Relaxed structures: Sc5As4S

In Sc5As4S, one As atom in 16 was replaced by P, Sn or Sb. All runs used one cell of 40 atoms, in which the atoms and the lattice relaxed.

Sc5As4S (I4/m), relaxed in PBEsol:
{"group": "I4/m", "cell": {"a": 8.476, "c": 5.363}, "sites": [["As", "8h", 0.0989, 0.7003, 0], ["S", "2b", 0, 0, 0.5], ["Sc", "2a", 0, 0, 0], ["Sc", "8h", 0.1002, 0.7023, 0.5]]}

Sc5As4S (I4/m), relaxed in HISS:
{"group": "I4/m", "cell": {"a": 8.554, "c": 5.409}, "sites": [["As", "8h", 0.0998, 0.7012, 0], ["S", "2b", 0, 0, 0.5], ["Sc", "2a", 0, 0, 0], ["Sc", "8h", 0.1005, 0.7001, 0.5]]}

Sc5As4S (I4/m), relaxed in HSE06:
{"group": "I4/m", "cell": {"a": 8.561, "c": 5.414}, "sites": [["As", "8h", 0.0995, 0.7009, 0], ["S", "2b", 0, 0, 0.5], ["Sc", "2a", 0, 0, 0], ["Sc", "8h", 0.1005, 0.7006, 0.5]]}

P substituting for As in Sc5As4S (I4/m), 1 in 16, relaxed in r2SCAN:
40
Lattice="0.0009 8.5674 5.4169 -8.5657 -0.0009 -5.4169 -0.0009 -8.5674 5.4169" pbc="T T T"
Sc -6.001 -0.861 -2.707
Sc -7.703 2.564 -2.71
As -7.702 -6.012 0
Sc -6.849 -3.424 0
Sc -3.424 -1.713 0
As -6.017 -0.848 0
Sc -0.005 -0.003 0
As -2.563 0.852 0
Sc -5.141 1.716 0
As -7.714 2.561 0
Sc -6.848 5.145 0
As -5.133 -6.847 2.708
As -1.72 -5.139 2.707
Sc -4.282 -4.284 2.713
As -6.846 -3.432 2.708
Sc -0.863 -2.567 2.707
As -3.431 -1.718 2.71
Sc -6.001 -0.861 2.707
S -0.004 0 2.71
Sc -2.564 0.861 2.746
As -5.132 1.72 2.709
Sc -7.703 2.564 2.71
As -1.72 3.429 2.71
Sc -4.281 4.284 2.704
As -6.845 5.135 2.708
As -3.43 6.849 2.707
Sc -1.715 -5.15 5.417
S -4.279 -4.277 5.417
As -0.854 -2.562 5.417
Sc -3.406 -1.669 5.417
As -6.003 -0.851 5.417
Sc -0.042 0.014 5.417
P -2.56 0.855 5.417
Sc -5.103 1.704 5.417
Sc -1.731 3.381 5.417
S -4.28 4.281 5.417
As -0.858 5.992 5.417
Sc -0.863 -2.567 8.127
S -0.004 0 8.124
Sc -2.564 0.861 8.088

P substituting for As in Sc5As4S (I4/m), 1 in 16, relaxed in PBEsol:
40
Lattice="0.0014 8.4638 5.3546 -8.4633 -0.0014 -5.3546 -0.0014 -8.4638 5.3546" pbc="T T T"
Sc -5.945 -0.848 -2.676
Sc -7.614 2.516 -2.679
As -7.612 -5.938 0
Sc -6.751 -3.387 0
Sc -3.389 -1.709 0
As -5.943 -0.832 0
Sc -0.006 -0.005 0
As -2.537 0.837 0
Sc -5.076 1.712 0
As -7.626 2.535 0
Sc -6.749 5.079 0
As -5.068 -6.769 2.677
As -1.696 -5.071 2.676
Sc -4.231 -4.232 2.681
As -6.769 -3.396 2.677
Sc -0.85 -2.52 2.676
As -3.395 -1.694 2.678
Sc -5.945 -0.848 2.676
S -0.003 0 2.678
Sc -2.519 0.847 2.716
As -5.066 1.695 2.678
Sc -7.614 2.516 2.679
As -1.694 3.392 2.678
Sc -4.229 4.232 2.674
As -6.767 5.068 2.677
As -3.394 6.77 2.676
Sc -1.708 -5.085 5.355
S -4.226 -4.222 5.355
As -0.839 -2.536 5.355
Sc -3.369 -1.663 5.355
As -5.927 -0.837 5.355
Sc -0.044 0.015 5.355
P -2.533 0.84 5.355
Sc -5.035 1.697 5.355
Sc -1.726 3.341 5.355
S -4.229 4.229 5.355
As -0.844 5.913 5.355
Sc -0.85 -2.52 8.033
S -0.003 0 8.031
Sc -2.519 0.847 7.993

P substituting for As in Sc5As4S (I4/m), 1 in 16, relaxed in HSE06:
40
Lattice="0.0011 8.5492 5.4055 -8.5476 -0.0011 -5.4055 -0.0011 -8.5492 5.4055" pbc="T T T"
Sc -5.99 -0.858 -2.701
Sc -7.688 2.556 -2.705
As -7.684 -6.001 0
Sc -6.833 -3.418 0
Sc -3.419 -1.711 0
As -6.006 -0.846 0
Sc -0.006 -0.003 0
As -2.557 0.85 0
Sc -5.129 1.714 0
As -7.698 2.555 0
Sc -6.831 5.133 0
As -5.123 -6.832 2.702
As -1.717 -5.128 2.702
Sc -4.273 -4.275 2.707
As -6.831 -3.425 2.703
Sc -0.86 -2.56 2.701
As -3.424 -1.715 2.704
Sc -5.99 -0.858 2.701
S -0.004 0 2.704
Sc -2.558 0.858 2.741
As -5.122 1.717 2.704
Sc -7.688 2.556 2.705
As -1.716 3.421 2.704
Sc -4.272 4.275 2.698
As -6.83 5.124 2.703
As -3.422 6.834 2.701
Sc -1.713 -5.139 5.406
S -4.269 -4.267 5.406
As -0.853 -2.556 5.406
Sc -3.4 -1.665 5.406
As -5.991 -0.85 5.406
Sc -0.043 0.015 5.406
P -2.554 0.853 5.406
Sc -5.089 1.702 5.406
Sc -1.729 3.373 5.406
S -4.271 4.272 5.406
As -0.856 5.979 5.406
Sc -0.86 -2.56 8.11
S -0.004 0 8.107
Sc -2.558 0.858 8.07

Sn substituting for As in Sc5As4S (I4/m), 1 in 16, relaxed in r2SCAN:
40
Lattice="-0.0053 8.6114 5.4522 -8.61 0.0053 -5.4522 0.0053 -8.6114 5.4522" pbc="T T T"
Sc -6.031 -0.863 -2.731
S -8.592 0.001 -2.74
Sc -7.745 2.588 -2.719
As -7.779 -6.014 0
S -4.315 -4.289 0
Sc -6.884 -3.431 0
Sc -3.432 -1.737 0
As -6.005 -0.864 0
Sc -8.534 -0.022 0
As -2.574 0.858 0
Sc -5.185 1.729 0
As -7.752 2.588 0
S -4.32 4.283 0
Sc -6.891 5.176 0
As -5.165 -6.876 2.732
As -1.726 -5.154 2.732
Sc -4.303 -4.302 2.716
As -6.878 -3.444 2.726
Sc -0.865 -2.582 2.731
As -3.449 -1.737 2.719
Sc -6.031 -0.863 2.731
S -8.592 0.001 2.74
Sc -2.575 0.866 2.652
As -5.17 1.735 2.721
Sc -7.745 2.588 2.719
As -1.732 3.458 2.72
Sc -4.309 4.309 2.737
As -6.884 5.168 2.726
As -3.455 6.874 2.733
Sc -1.728 -5.157 5.452
As -0.848 -2.581 5.452
Sc -3.469 -1.829 5.452
As -6.034 -0.859 5.452
Sc -8.592 0.012 5.452
Sn -2.587 0.849 5.452
Sc -5.253 1.766 5.452
Sc -1.705 3.522 5.452
As -0.847 6.063 5.452
Sc -0.865 -2.582 8.173
Sc -2.575 0.866 8.252

Sn substituting for As in Sc5As4S (I4/m), 1 in 16, relaxed in PBEsol:
40
Lattice="-0.0061 8.5074 5.3884 -8.5043 0.0061 -5.3884 0.0061 -8.5074 5.3884" pbc="T T T"
Sc -5.972 -0.848 -2.699
S -8.49 0.003 -2.704
Sc -7.654 2.542 -2.687
As -7.693 -5.932 0
S -4.259 -4.24 0
Sc -6.784 -3.391 0
Sc -3.39 -1.732 0
As -5.922 -0.85 0
Sc -8.419 -0.026 0
As -2.546 0.844 0
Sc -5.118 1.721 0
As -7.665 2.559 0
S -4.271 4.226 0
Sc -6.791 5.11 0
Sc -2.526 0.852 2.612
As -5.093 -6.798 2.697
As -1.701 -5.09 2.697
Sc -4.249 -4.249 2.684
As -6.798 -3.406 2.694
Sc -0.85 -2.535 2.699
As -3.41 -1.708 2.69
Sc -5.972 -0.848 2.699
S -8.49 0.003 2.704
As -5.099 1.709 2.692
Sc -7.654 2.542 2.687
As -1.707 3.418 2.691
Sc -4.255 4.258 2.705
As -6.804 5.102 2.694
As -3.416 6.799 2.698
Sc -1.725 -5.09 5.388
As -0.835 -2.551 5.388
Sc -3.434 -1.833 5.388
As -5.951 -0.84 5.388
Sc -8.484 0.016 5.388
Sn -2.562 0.832 5.388
Sc -5.198 1.768 5.388
Sc -1.696 3.493 5.388
As -0.83 5.99 5.388
Sc -0.85 -2.535 8.077
Sc -2.526 0.852 8.165

Sn substituting for As in Sc5As4S (I4/m), 1 in 16, relaxed in HSE06:
40
Lattice="-0.0049 8.5943 5.4428 -8.5939 0.0049 -5.4428 0.0049 -8.5943 5.4428" pbc="T T T"
Sc -6.021 -0.861 -2.727
S -8.574 0 -2.738
Sc -7.732 2.581 -2.714
As -7.764 -6.004 0
S -4.31 -4.279 0
Sc -6.869 -3.425 0
Sc -3.427 -1.736 0
As -5.995 -0.862 0
Sc -8.522 -0.021 0
As -2.568 0.857 0
Sc -5.175 1.728 0
As -7.737 2.583 0
S -4.311 4.275 0
Sc -6.877 5.165 0
As -5.157 -6.862 2.728
As -1.724 -5.143 2.728
Sc -4.295 -4.294 2.71
As -6.865 -3.437 2.721
Sc -0.863 -2.575 2.727
As -3.443 -1.736 2.713
Sc -6.021 -0.861 2.727
S -8.574 0 2.738
Sc -2.569 0.863 2.65
As -5.162 1.733 2.715
Sc -7.732 2.581 2.714
As -1.729 3.452 2.714
Sc -4.3 4.3 2.733
As -6.87 5.157 2.721
As -3.448 6.858 2.73
Sc -1.726 -5.145 5.443
As -0.845 -2.575 5.443
Sc -3.462 -1.823 5.443
As -6.024 -0.859 5.443
Sc -8.574 0.011 5.443
Sn -2.581 0.848 5.443
Sc -5.239 1.762 5.443
Sc -1.705 3.512 5.443
As -0.847 6.052 5.443
Sc -0.863 -2.575 8.158
Sc -2.569 0.863 8.235

Sb substituting for As in Sc5As4S (I4/m), 1 in 16, relaxed in r2SCAN:
40
Lattice="-0.0026 8.6109 5.4491 -8.6139 0.0026 -5.4491 0.0026 -8.6109 5.4491" pbc="T T T"
Sc -6.031 -0.868 -2.729
S -8.602 0.001 -2.731
Sc -7.75 2.587 -2.719
As -7.79 -6.014 0
S -4.313 -4.296 0
Sc -6.888 -3.434 0
Sc -3.431 -1.735 0
As -6 -0.87 0
Sc -8.516 -0.031 0
As -2.576 0.858 0
Sc -5.183 1.726 0
As -7.755 2.582 0
S -4.324 4.279 0
Sc -6.892 5.173 0
Sc -2.583 0.868 2.639
As -5.169 -6.88 2.727
As -1.73 -5.155 2.727
Sc -4.309 -4.305 2.713
As -6.883 -3.446 2.724
Sc -0.863 -2.58 2.729
As -3.449 -1.736 2.721
Sc -6.031 -0.868 2.729
S -8.602 0.001 2.731
As -5.172 1.731 2.722
Sc -7.75 2.587 2.719
As -1.732 3.455 2.722
Sc -4.312 4.306 2.736
As -6.885 5.165 2.725
As -3.451 6.875 2.728
Sc -1.733 -5.16 5.449
As -0.853 -2.578 5.449
Sc -3.476 -1.838 5.449
As -6.037 -0.859 5.449
Sc -8.6 0.012 5.449
Sb -2.584 0.851 5.449
Sc -5.273 1.76 5.449
Sc -1.693 3.535 5.449
As -0.842 6.068 5.449
Sc -0.863 -2.58 8.169
Sc -2.583 0.868 8.259

Sb substituting for As in Sc5As4S (I4/m), 1 in 16, relaxed in PBEsol:
40
Lattice="-0.0037 8.508 5.3862 -8.5082 0.0037 -5.3862 0.0037 -8.508 5.3862" pbc="T T T"
Sc -5.973 -0.853 -2.697
S -8.498 0.003 -2.697
Sc -7.658 2.541 -2.688
Sc -8.49 -8.491 0
As -7.703 -5.932 0
S -4.258 -4.246 0
Sc -6.788 -3.394 0
Sc -3.387 -1.73 0
As -5.918 -0.856 0
Sc -8.409 -0.031 0
As -2.548 0.843 0
Sc -5.116 1.717 0
As -7.667 2.554 0
S -4.275 4.222 0
Sc -6.792 5.108 0
Sc -2.533 0.854 2.608
As -5.098 -6.802 2.694
As -1.704 -5.09 2.695
Sc -4.256 -4.253 2.683
As -6.802 -3.408 2.693
Sc -0.849 -2.533 2.696
As -3.41 -1.709 2.691
Sc -5.973 -0.853 2.697
S -8.498 0.003 2.697
As -5.102 1.706 2.693
Sc -7.658 2.541 2.688
As -1.708 3.418 2.691
Sc -4.259 4.255 2.703
As -6.806 5.1 2.693
As -3.414 6.799 2.695
Sc -1.732 -5.095 5.386
As -0.839 -2.551 5.386
Sc -3.437 -1.835 5.386
As -5.956 -0.842 5.386
Sb -2.559 0.834 5.386
Sc -5.21 1.761 5.386
Sc -1.69 3.499 5.386
As -0.824 5.995 5.386
Sc -0.849 -2.533 8.076
Sc -2.533 0.854 8.165

Sb substituting for As in Sc5As4S (I4/m), 1 in 16, relaxed in HISS:
40
Lattice="-0.0026 8.5854 5.4325 -8.5891 0.0026 -5.4325 0.0026 -8.5854 5.4325" pbc="T T T"
Sc -6.01 -0.864 -2.721
S -8.576 0.001 -2.723
Sc -7.729 2.582 -2.711
As -7.764 -5.999 0
S -4.301 -4.284 0
Sc -6.871 -3.425 0
Sc -3.423 -1.728 0
As -5.986 -0.868 0
Sc -8.492 -0.029 0
As -2.566 0.858 0
Sc -5.168 1.72 0
As -7.731 2.572 0
S -4.31 4.268 0
Sc -6.875 5.157 0
Sc -2.579 0.864 2.632
As -5.157 -6.857 2.719
As -1.727 -5.142 2.719
Sc -4.296 -4.293 2.703
As -6.86 -3.433 2.716
Sc -0.86 -2.574 2.721
As -3.437 -1.734 2.712
Sc -6.01 -0.864 2.721
S -8.576 0.001 2.723
As -5.16 1.729 2.714
Sc -7.729 2.582 2.711
As -1.73 3.443 2.713
Sc -4.299 4.292 2.729
As -6.863 5.152 2.716
As -3.439 6.852 2.72
Sc -1.724 -5.143 5.432
As -0.852 -2.567 5.432
Sc -3.466 -1.828 5.432
As -6.022 -0.86 5.432
Sc -8.575 0.011 5.432
Sb -2.573 0.851 5.432
Sc -5.255 1.75 5.432
Sc -1.687 3.525 5.432
As -0.843 6.052 5.432
Sc -0.86 -2.575 8.144
Sc -2.579 0.864 8.233

Sb substituting for As in Sc5As4S (I4/m), 1 in 16, relaxed in HSE06:
40
Lattice="-0.0028 8.5924 5.4377 -8.5954 0.0028 -5.4377 0.0028 -8.5924 5.4377" pbc="T T T"
Sc -6.019 -0.865 -2.724
S -8.583 0.002 -2.725
Sc -7.734 2.58 -2.714
As -7.773 -6.001 0
S -4.304 -4.288 0
Sc -6.872 -3.427 0
Sc -3.424 -1.734 0
As -5.987 -0.868 0
Sc -8.498 -0.03 0
As -2.57 0.857 0
Sc -5.171 1.724 0
As -7.739 2.576 0
S -4.315 4.27 0
Sc -6.875 5.161 0
Sc -2.575 0.865 2.635
As -5.158 -6.864 2.721
As -1.727 -5.145 2.722
Sc -4.299 -4.296 2.706
As -6.867 -3.438 2.719
Sc -0.86 -2.572 2.723
As -3.441 -1.733 2.715
Sc -6.019 -0.865 2.724
S -8.583 0.002 2.725
As -5.161 1.728 2.717
Sc -7.734 2.58 2.714
As -1.729 3.448 2.716
Sc -4.302 4.296 2.731
As -6.87 5.154 2.719
As -3.444 6.86 2.722
Sc -1.732 -5.147 5.438
As -0.851 -2.571 5.438
Sc -3.469 -1.836 5.438
As -6.024 -0.858 5.438
Sc -8.581 0.012 5.438
Sb -2.578 0.849 5.438
Sc -5.26 1.758 5.438
Sc -1.692 3.528 5.438
As -0.84 6.056 5.438
Sc -0.86 -2.572 8.152
Sc -2.575 0.865 8.241
